Relaxed structures from a DFT study of Ni(cyclo[C(CHCH3)CHCHCHCH])(EtCp) adsorbed on Ni(111)

They can include metastable forms and reference structures, such as a clean host or a free molecule. Learned potentials proposed many of the starting structures, and made any amorphous part.

A slab (C14H17Ni101, net moment 61.3 μB), relaxed in rev-vdW-DF2 with the first 50 atoms held:
132
Lattice="12.3637 0 0 -6.1818 10.7072 0 0 0 25" pbc="T T F"
Ni 0 0 6
Ni 2.473 0 6
Ni 4.946 0 6
Ni 7.418 0 6
Ni 9.891 0 6
Ni -1.236 2.141 6
Ni 1.236 2.141 6
Ni 3.709 2.141 6
Ni 6.182 2.141 6
Ni 8.655 2.141 6
Ni -2.473 4.283 6
Ni 0 4.283 6
Ni 2.473 4.283 6
Ni 4.946 4.283 6
Ni 7.418 4.283 6
Ni -3.709 6.424 6
Ni -1.236 6.424 6
Ni 1.236 6.424 6
Ni 3.709 6.424 6
Ni 6.182 6.424 6
Ni -4.946 8.566 6
Ni -2.473 8.566 6
Ni 0 8.566 6
Ni 2.473 8.566 6
Ni 4.946 8.566 6
Ni 0 1.428 8.019
Ni 2.473 1.428 8.019
Ni 4.946 1.428 8.019
Ni 7.418 1.428 8.019
Ni 9.891 1.428 8.019
Ni -1.236 3.569 8.019
Ni 1.236 3.569 8.019
Ni 3.709 3.569 8.019
Ni 6.182 3.569 8.019
Ni 8.655 3.569 8.019
Ni -2.473 5.71 8.019
Ni 0 5.71 8.019
Ni 2.473 5.71 8.019
Ni 4.946 5.71 8.019
Ni 7.418 5.71 8.019
Ni -3.709 7.852 8.019
Ni -1.236 7.852 8.019
Ni 1.236 7.852 8.019
Ni 3.709 7.852 8.019
Ni 6.182 7.852 8.019
Ni -4.946 9.993 8.019
Ni -2.473 9.993 8.019
Ni 0 9.993 8.019
Ni 2.473 9.993 8.019
Ni 4.946 9.993 8.019
Ni 1.241 0.716 10.024
Ni 3.716 0.706 10.028
Ni 6.173 0.715 10.002
Ni 8.688 0.718 10.036
Ni 7.433 2.839 10.046
Ni 9.887 2.846 10.04
Ni 2.467 2.852 10.021
Ni 4.944 2.856 10.027
Ni -1.232 5.001 10.038
Ni 1.227 4.999 10.042
Ni 3.704 5 10.021
Ni 6.179 4.992 10.023
Ni 8.652 4.995 10.007
Ni 2.461 7.138 10.044
Ni 4.939 7.144 10.019
Ni 7.412 7.14 10.009
Ni -2.469 7.151 10.043
Ni 1.235 9.27 10.021
Ni 6.184 9.283 10.014
Ni 11.124 0.717 10.055
Ni -0.017 2.868 10.076
Ni -0.006 7.133 10.053
Ni -3.687 9.272 10.054
Ni -1.227 9.257 10.078
Ni 3.708 9.305 10.065
Ni 7.399 0.063 11.912
Ni 2.483 0.007 12.024
Ni 4.948 0.022 12.032
Ni 1.25 2.145 12.027
Ni 3.703 2.14 12.03
Ni 6.148 2.159 12.018
Ni 2.502 4.259 12.003
Ni 4.94 4.286 12.028
Ni 7.391 4.289 12.014
Ni 9.846 4.279 11.974
Ni 3.734 6.418 12.014
Ni 6.169 6.419 12.02
Ni 8.59 6.412 11.981
Ni 4.961 8.542 12.011
Ni 2.506 8.572 12.032
Ni 7.415 8.56 11.999
Ni -6.137 10.697 11.995
Ni -1.235 2.155 12.086
Ni 0.013 4.311 12.126
Ni -1.32 6.4 12.069
Ni 1.293 6.404 12.111
Ni 0.041 8.568 12.127
Ni 8.597 2.14 12.15
Ni -2.5 8.575 12.212
Ni 3.759 10.667 12.251
C 10.072 1.424 13.861
Ni 1.258 9.703 13.881
H 10.939 2.13 13.979
C 0.098 5.548 13.991
C -1.26 6.077 14.021
C 1.024 6.671 14.047
C -1.2 7.533 14.016
C 0.24 7.939 14.077
C 8.704 1.875 14.152
C -2.307 8.444 14.202
H 6.174 10.495 14.173
C 10.216 0.046 14.32
H 0.36 4.562 14.395
H -2.108 5.507 14.406
H 8.493 2.905 14.462
H -1.982 9.451 14.505
H 1.989 6.596 14.553
H -3.924 7.009 14.555
H -4.356 8.702 14.85
H 5.315 9.097 14.829
C 5.339 10.201 14.846
C 8.036 0.772 14.852
C -3.541 7.969 14.94
H 0.436 8.598 15.007
C 2.778 10.401 14.992
H 7.151 0.942 15.47
H 2.762 9.646 15.785
H -3.315 7.84 16.017
C 11.836 0.003 16.261
H -0.459 1.102 16.274
H -5.748 10.306 16.611
H 4.877 10.411 16.979

A slab (C14H17Ni101, net moment 61.4 μB), relaxed in rev-vdW-DF2 with the first 50 atoms held:
132
Lattice="12.3637 0 0 -6.1818 10.7072 0 0 0 25" pbc="T T F"
Ni 0 0 6
Ni 2.473 0 6
Ni 4.946 0 6
Ni 7.418 0 6
Ni 9.891 0 6
Ni -1.236 2.141 6
Ni 1.236 2.141 6
Ni 3.709 2.141 6
Ni 6.182 2.141 6
Ni 8.655 2.141 6
Ni -2.473 4.283 6
Ni 0 4.283 6
Ni 2.473 4.283 6
Ni 4.946 4.283 6
Ni 7.418 4.283 6
Ni -3.709 6.424 6
Ni -1.236 6.424 6
Ni 1.236 6.424 6
Ni 3.709 6.424 6
Ni 6.182 6.424 6
Ni -4.946 8.566 6
Ni -2.473 8.566 6
Ni 0 8.566 6
Ni 2.473 8.566 6
Ni 4.946 8.566 6
Ni 0 1.428 8.019
Ni 2.473 1.428 8.019
Ni 4.946 1.428 8.019
Ni 7.418 1.428 8.019
Ni 9.891 1.428 8.019
Ni -1.236 3.569 8.019
Ni 1.236 3.569 8.019
Ni 3.709 3.569 8.019
Ni 6.182 3.569 8.019
Ni 8.655 3.569 8.019
Ni -2.473 5.71 8.019
Ni 0 5.71 8.019
Ni 2.473 5.71 8.019
Ni 4.946 5.71 8.019
Ni 7.418 5.71 8.019
Ni -3.709 7.852 8.019
Ni -1.236 7.852 8.019
Ni 1.236 7.852 8.019
Ni 3.709 7.852 8.019
Ni 6.182 7.852 8.019
Ni -4.946 9.993 8.019
Ni -2.473 9.993 8.019
Ni 0 9.993 8.019
Ni 2.473 9.993 8.019
Ni 4.946 9.993 8.019
Ni 1.243 0.717 10.022
Ni 6.183 0.715 10.009
Ni 8.653 0.719 10.021
Ni 11.129 0.717 10.023
Ni 0.017 2.856 10.044
Ni 4.934 2.856 10.042
Ni 9.902 2.852 10.028
Ni -1.226 4.985 10.038
Ni 1.237 4.99 10.033
Ni 3.694 4.996 10.018
Ni -2.481 7.126 10.022
Ni -0.005 7.138 10.014
Ni 2.474 7.14 10.015
Ni 4.962 7.123 10.04
Ni 7.419 7.122 10.044
Ni -3.715 9.274 10.03
Ni -1.24 9.285 10.021
Ni 1.235 9.279 10.023
Ni 3.71 9.277 10.019
Ni 6.19 9.265 10.018
Ni 3.71 0.747 10.07
Ni 2.481 2.85 10.104
Ni 7.42 2.883 10.059
Ni 6.205 5.006 10.069
Ni 8.639 4.985 10.063
Ni 6.225 2.076 11.976
Ni 8.669 2.112 12.014
Ni 11.117 2.121 12.042
Ni 4.909 4.348 11.951
Ni 9.898 4.269 12.001
Ni -1.218 6.437 11.995
Ni 1.227 6.469 11.998
Ni 3.687 6.464 11.997
Ni -2.447 8.576 12.001
Ni 0.001 8.574 12.025
Ni 2.462 8.579 12.025
Ni 4.908 8.588 12.003
Ni -3.699 10.672 12
Ni -1.221 10.697 12.015
Ni 1.243 10.687 12.019
Ni 3.7 10.699 12.02
Ni 6.16 10.655 11.986
Ni 1.204 2.047 12.1
Ni 0.017 4.299 12.11
Ni 2.467 4.347 12.111
Ni -3.667 6.425 12.068
Ni -4.946 8.565 12.051
Ni 6.155 6.467 12.171
Ni 3.752 2.181 12.345
Ni 7.431 4.235 12.361
Ni 5.555 3.229 13.828
C 0.224 2.633 13.978
C 0.617 4.04 14.012
C 2.086 4.076 14.045
C 8.491 6.33 14.018
C 7.227 7.07 13.958
C 1.41 1.812 14.072
C 2.572 2.686 14.13
C 8.18 4.915 14.244
C 6.143 6.136 14.156
H 7.157 8.134 14.229
H -0.768 2.273 14.274
H 1.411 0.778 14.421
H 8.664 2.046 14.356
C 6.729 4.79 14.383
C 3.912 2.315 14.545
H -2.223 4.103 14.513
H 0.02 4.805 14.518
H -2.972 6.777 14.454
H 3.745 0.143 14.569
H 2.619 4.878 14.567
H 5.17 6.421 14.562
C 9.162 4.068 15.025
C 4.125 0.96 15.204
H 4.304 3.153 15.206
C 8.772 2.62 15.296
H 6.388 4.22 15.29
H 5.194 0.761 15.366
H 7.817 2.541 15.84
H 9.54 2.121 15.905
H 9.315 4.585 15.995
H 3.612 0.912 16.182

A slab (C14H17Ni101, net moment 61.5 μB), relaxed in rev-vdW-DF2 with the first 50 atoms held:
132
Lattice="12.3637 0 0 -6.1818 10.7072 0 0 0 25" pbc="T T F"
Ni 0 0 6
Ni 2.473 0 6
Ni 4.946 0 6
Ni 7.418 0 6
Ni 9.891 0 6
Ni -1.236 2.141 6
Ni 1.236 2.141 6
Ni 3.709 2.141 6
Ni 6.182 2.141 6
Ni 8.655 2.141 6
Ni -2.473 4.283 6
Ni 0 4.283 6
Ni 2.473 4.283 6
Ni 4.946 4.283 6
Ni 7.418 4.283 6
Ni -3.709 6.424 6
Ni -1.236 6.424 6
Ni 1.236 6.424 6
Ni 3.709 6.424 6
Ni 6.182 6.424 6
Ni -4.946 8.566 6
Ni -2.473 8.566 6
Ni 0 8.566 6
Ni 2.473 8.566 6
Ni 4.946 8.566 6
Ni 0 1.428 8.019
Ni 2.473 1.428 8.019
Ni 4.946 1.428 8.019
Ni 7.418 1.428 8.019
Ni 9.891 1.428 8.019
Ni -1.236 3.569 8.019
Ni 1.236 3.569 8.019
Ni 3.709 3.569 8.019
Ni 6.182 3.569 8.019
Ni 8.655 3.569 8.019
Ni -2.473 5.71 8.019
Ni 0 5.71 8.019
Ni 2.473 5.71 8.019
Ni 4.946 5.71 8.019
Ni 7.418 5.71 8.019
Ni -3.709 7.852 8.019
Ni -1.236 7.852 8.019
Ni 1.236 7.852 8.019
Ni 3.709 7.852 8.019
Ni 6.182 7.852 8.019
Ni -4.946 9.993 8.019
Ni -2.473 9.993 8.019
Ni 0 9.993 8.019
Ni 2.473 9.993 8.019
Ni 4.946 9.993 8.019
Ni 1.244 0.706 10.022
Ni 8.648 0.713 10.027
Ni 11.123 0.715 10.023
Ni 0.002 2.849 10.014
Ni 7.422 2.861 10.024
Ni 9.892 2.87 10.045
Ni -1.248 4.988 10.035
Ni 1.234 4.992 10.015
Ni 3.711 4.994 10.025
Ni 6.176 5.001 10.015
Ni -2.478 7.128 10.049
Ni -0.02 7.127 10.03
Ni 2.464 7.136 10.023
Ni 4.944 7.141 10.026
Ni -3.704 9.279 10.023
Ni -1.243 9.293 10.048
Ni 1.23 9.28 10.022
Ni 3.703 9.279 10.027
Ni 6.179 9.276 10.02
Ni 3.725 0.728 10.075
Ni 6.169 0.72 10.058
Ni 2.497 2.843 10.056
Ni 4.95 2.842 10.069
Ni 8.684 5.01 10.062
Ni 7.435 7.125 10.051
Ni 1.214 2.137 11.993
Ni 8.693 2.109 12.012
Ni 11.136 2.113 12.02
Ni 0.015 4.26 11.991
Ni 2.452 4.31 12.01
Ni 4.929 4.323 12.029
Ni 7.398 4.359 11.957
Ni 1.24 6.424 12.009
Ni 3.692 6.441 12.028
Ni 6.138 6.455 12.015
Ni 0.01 8.535 11.991
Ni -2.486 8.558 12.008
Ni 2.472 8.557 12.025
Ni 4.928 8.575 12.03
Ni 7.377 8.599 12.004
Ni -3.732 10.701 12.017
Ni 1.254 10.678 12.022
Ni 3.709 10.693 12.025
Ni 6.167 10.704 12.021
Ni 6.243 2.172 12.108
Ni -1.232 6.382 12.09
Ni 3.675 2.189 12.229
Ni -2.438 4.227 12.22
Ni 8.601 6.469 12.207
Ni -1.24 10.672 12.17
Ni 7.612 3.137 13.91
C 5.67 0.467 14.015
C 5.917 1.932 14.04
C -1.607 6.042 14.013
C -2.785 6.918 14.012
C 4.245 0.245 14.087
C 4.572 2.562 14.09
C 3.558 1.548 14.193
C -2.096 4.667 14.161
C 8.397 6.121 14.206
H -2.731 7.977 14.28
H 1.44 1.188 14.431
H 1.738 3.733 14.444
H 0.23 10.466 14.393
H 4.436 3.584 14.45
C 8.837 4.746 14.55
H -0.653 6.357 14.452
H -2.383 10.056 14.522
H -1.458 3.903 14.615
H 7.463 6.539 14.585
H 6.613 2.219 14.926
C 2.267 1.681 14.977
C 1.87 3.107 15.346
C 8.253 3.943 15.571
H 2.4 1.091 15.905
H 0.914 3.107 15.892
H 6.361 4.986 15.882
H 8.926 3.211 16.039
H 2.625 3.588 15.987
C 7.139 4.459 16.455
H 6.655 3.636 17.001
H 7.529 5.17 17.206

A slab (C14H17Ni101, net moment 61.6 μB), relaxed in rev-vdW-DF2 with the first 50 atoms held:
132
Lattice="12.3637 0 0 -6.1818 10.7072 0 0 0 25" pbc="T T F"
Ni 0 0 6
Ni 2.473 0 6
Ni 4.946 0 6
Ni 7.418 0 6
Ni 9.891 0 6
Ni -1.236 2.141 6
Ni 1.236 2.141 6
Ni 3.709 2.141 6
Ni 6.182 2.141 6
Ni 8.655 2.141 6
Ni -2.473 4.283 6
Ni 0 4.283 6
Ni 2.473 4.283 6
Ni 4.946 4.283 6
Ni 7.418 4.283 6
Ni -3.709 6.424 6
Ni -1.236 6.424 6
Ni 1.236 6.424 6
Ni 3.709 6.424 6
Ni 6.182 6.424 6
Ni -4.946 8.566 6
Ni -2.473 8.566 6
Ni 0 8.566 6
Ni 2.473 8.566 6
Ni 4.946 8.566 6
Ni 0 1.428 8.019
Ni 2.473 1.428 8.019
Ni 4.946 1.428 8.019
Ni 7.418 1.428 8.019
Ni 9.891 1.428 8.019
Ni -1.236 3.569 8.019
Ni 1.236 3.569 8.019
Ni 3.709 3.569 8.019
Ni 6.182 3.569 8.019
Ni 8.655 3.569 8.019
Ni -2.473 5.71 8.019
Ni 0 5.71 8.019
Ni 2.473 5.71 8.019
Ni 4.946 5.71 8.019
Ni 7.418 5.71 8.019
Ni -3.709 7.852 8.019
Ni -1.236 7.852 8.019
Ni 1.236 7.852 8.019
Ni 3.709 7.852 8.019
Ni 6.182 7.852 8.019
Ni -4.946 9.993 8.019
Ni -2.473 9.993 8.019
Ni 0 9.993 8.019
Ni 2.473 9.993 8.019
Ni 4.946 9.993 8.019
Ni 1.24 0.718 10.019
Ni 3.721 0.708 10.034
Ni 6.189 0.704 10.04
Ni 8.648 0.699 10.035
Ni 2.48 2.86 10.021
Ni 4.942 2.861 10.028
Ni 7.413 2.854 10.011
Ni 9.895 2.855 10.043
Ni 1.219 4.98 10.039
Ni 6.176 4.997 10.022
Ni 8.666 4.987 10.049
Ni -2.483 7.138 10.005
Ni 4.929 7.131 10.04
Ni 7.41 7.14 10.024
Ni 0.001 7.152 10.032
Ni 2.486 7.153 10.027
Ni -3.7 9.283 10.024
Ni 3.712 9.285 10.017
Ni 6.187 9.288 10.012
Ni 11.12 0.728 10.056
Ni -0.002 2.868 10.058
Ni -1.238 4.979 10.062
Ni 3.7 5.023 10.06
Ni -1.209 9.262 10.07
Ni 1.232 9.269 10.058
Ni 1.27 6.387 11.934
Ni 0.028 -0.001 12.017
Ni 2.473 0 12.029
Ni 9.913 0.002 12.042
Ni 1.276 2.131 11.999
Ni 3.715 2.141 12.031
Ni 8.615 2.137 11.972
Ni 6.158 2.158 12.017
Ni 2.488 4.268 12.022
Ni 4.933 4.296 12.035
Ni 7.378 4.285 12.014
Ni -1.322 6.443 11.959
Ni 6.18 6.418 12.015
Ni 8.616 6.437 12.015
Ni -4.938 8.573 12.024
Ni -2.51 8.564 12.023
Ni 5.015 8.573 11.976
Ni -1.261 10.705 12.025
Ni 7.394 0.02 12.107
Ni -1.217 2.135 12.084
Ni 9.824 4.295 12.149
Ni 2.538 8.568 12.055
Ni -0.001 4.303 12.218
Ni 3.707 6.459 12.238
Ni -0.031 8.506 12.273
C -1.203 3.281 13.82
H -1.086 2.163 13.95
Ni -0.017 6.22 13.863
C 2.64 9.602 13.94
C 2.329 8.18 14.008
C 1.397 10.369 14.048
C 3.281 7.079 14.143
C 0.841 8.052 14.123
C 0.297 9.414 14.106
H 8.943 3.302 14.24
C 9.871 3.882 14.19
H 3.605 10.018 14.254
C -0.163 4.117 14.463
H 2.782 6.157 14.484
H 5.119 8.227 14.502
H 7.535 0.625 14.564
H -0.661 9.67 14.562
H 0.817 3.708 14.712
H 5.247 6.497 14.855
C 4.568 7.358 14.902
H 7.267 4.781 15.004
H -3.508 6.695 14.977
H 0.446 7.425 15.008
C -2.26 4.984 15.059
C -0.857 5.086 15.295
C -3.313 5.85 15.669
C 7.729 5.128 15.943
H 4.34 7.565 15.966
H -0.449 5.537 16.204
H 7.015 5.806 16.431
H 7.877 4.255 16.597
H -2.917 6.305 16.593

A slab (C14H17Ni101, net moment 61.4 μB), relaxed in rev-vdW-DF2 with the first 50 atoms held:
132
Lattice="12.3637 0 0 -6.1818 10.7072 0 0 0 25" pbc="T T F"
Ni 0 0 6
Ni 2.473 0 6
Ni 4.946 0 6
Ni 7.418 0 6
Ni 9.891 0 6
Ni -1.236 2.141 6
Ni 1.236 2.141 6
Ni 3.709 2.141 6
Ni 6.182 2.141 6
Ni 8.655 2.141 6
Ni -2.473 4.283 6
Ni 0 4.283 6
Ni 2.473 4.283 6
Ni 4.946 4.283 6
Ni 7.418 4.283 6
Ni -3.709 6.424 6
Ni -1.236 6.424 6
Ni 1.236 6.424 6
Ni 3.709 6.424 6
Ni 6.182 6.424 6
Ni -4.946 8.566 6
Ni -2.473 8.566 6
Ni 0 8.566 6
Ni 2.473 8.566 6
Ni 4.946 8.566 6
Ni 0 1.428 8.019
Ni 2.473 1.428 8.019
Ni 4.946 1.428 8.019
Ni 7.418 1.428 8.019
Ni 9.891 1.428 8.019
Ni -1.236 3.569 8.019
Ni 1.236 3.569 8.019
Ni 3.709 3.569 8.019
Ni 6.182 3.569 8.019
Ni 8.655 3.569 8.019
Ni -2.473 5.71 8.019
Ni 0 5.71 8.019
Ni 2.473 5.71 8.019
Ni 4.946 5.71 8.019
Ni 7.418 5.71 8.019
Ni -3.709 7.852 8.019
Ni -1.236 7.852 8.019
Ni 1.236 7.852 8.019
Ni 3.709 7.852 8.019
Ni 6.182 7.852 8.019
Ni -4.946 9.993 8.019
Ni -2.473 9.993 8.019
Ni 0 9.993 8.019
Ni 2.473 9.993 8.019
Ni 4.946 9.993 8.019
Ni 1.257 0.702 10.048
Ni 6.166 0.705 10.032
Ni 8.645 0.705 10.028
Ni 11.121 0.722 10.002
Ni 7.414 2.849 10.017
Ni 0.003 2.853 10.023
Ni 2.473 2.853 10.016
Ni 4.942 2.863 10.031
Ni 9.889 2.854 10.024
Ni -1.235 5.006 10.027
Ni 1.235 5.003 10.014
Ni 3.716 5.012 10.039
Ni 6.18 5.008 10.044
Ni 8.657 4.992 10.014
Ni 2.487 7.142 10.031
Ni 7.405 7.12 10.028
Ni -2.473 7.15 10.025
Ni -0.001 7.167 10.045
Ni 6.17 9.274 10.036
Ni 3.693 0.693 10.076
Ni 4.955 7.148 10.074
Ni -3.699 9.286 10.05
Ni -1.234 9.286 10.052
Ni 1.232 9.269 10.059
Ni 3.734 9.271 10.057
Ni 7.438 8.509 11.948
Ni 7.439 0.021 12.022
Ni 9.889 0.049 12.012
Ni -0.047 0.08 11.967
Ni 8.657 2.15 12.028
Ni -1.246 2.171 12.023
Ni 1.228 2.163 12.016
Ni 3.696 2.179 12.003
Ni 6.195 2.163 12.008
Ni -2.464 4.275 12.026
Ni 0 4.281 12.022
Ni 2.454 4.276 11.999
Ni 4.951 4.268 12.043
Ni 7.449 4.251 12.004
Ni -1.225 6.391 12.011
Ni 1.235 6.41 11.988
Ni 8.671 6.379 11.991
Ni 2.5 8.583 12.015
Ni 4.952 0.059 12.095
Ni 3.679 6.417 12.1
Ni -2.482 8.512 12.079
Ni 6.219 6.377 12.173
Ni 0.03 8.562 12.188
Ni 2.423 0.003 12.276
Ni 4.976 8.634 12.263
Ni -5.432 9.737 13.855
C 5.202 5.864 14.01
C -2.143 8.492 14.029
C 3.883 6.515 14.059
C 6.235 6.864 14.126
C 4.143 7.962 14.06
C -0.702 8.226 14.083
C -0.013 9.491 14.081
C -2.331 9.945 14.056
C -1.011 10.566 14.06
C 5.587 8.199 14.188
H 5.34 4.826 14.335
C -3.611 10.593 14.339
H 5.366 0.834 14.511
H 3.257 1.952 14.462
H -0.297 7.301 14.494
H -2.865 7.822 14.507
H 3.408 8.662 14.468
H 0.995 9.644 14.472
H 2.625 4.86 14.61
H 1.818 6.427 14.645
H 7.217 6.666 14.56
C 2.767 5.919 14.891
C 2.61 1.25 15.017
H 5.879 8.922 15.03
H -4.183 9.862 15.04
H 1.609 1.702 15.056
H 2.998 1.165 16.049
C 3.051 6.03 16.397
H 3.978 5.502 16.664
H 3.161 7.082 16.704
H 2.228 5.59 16.98
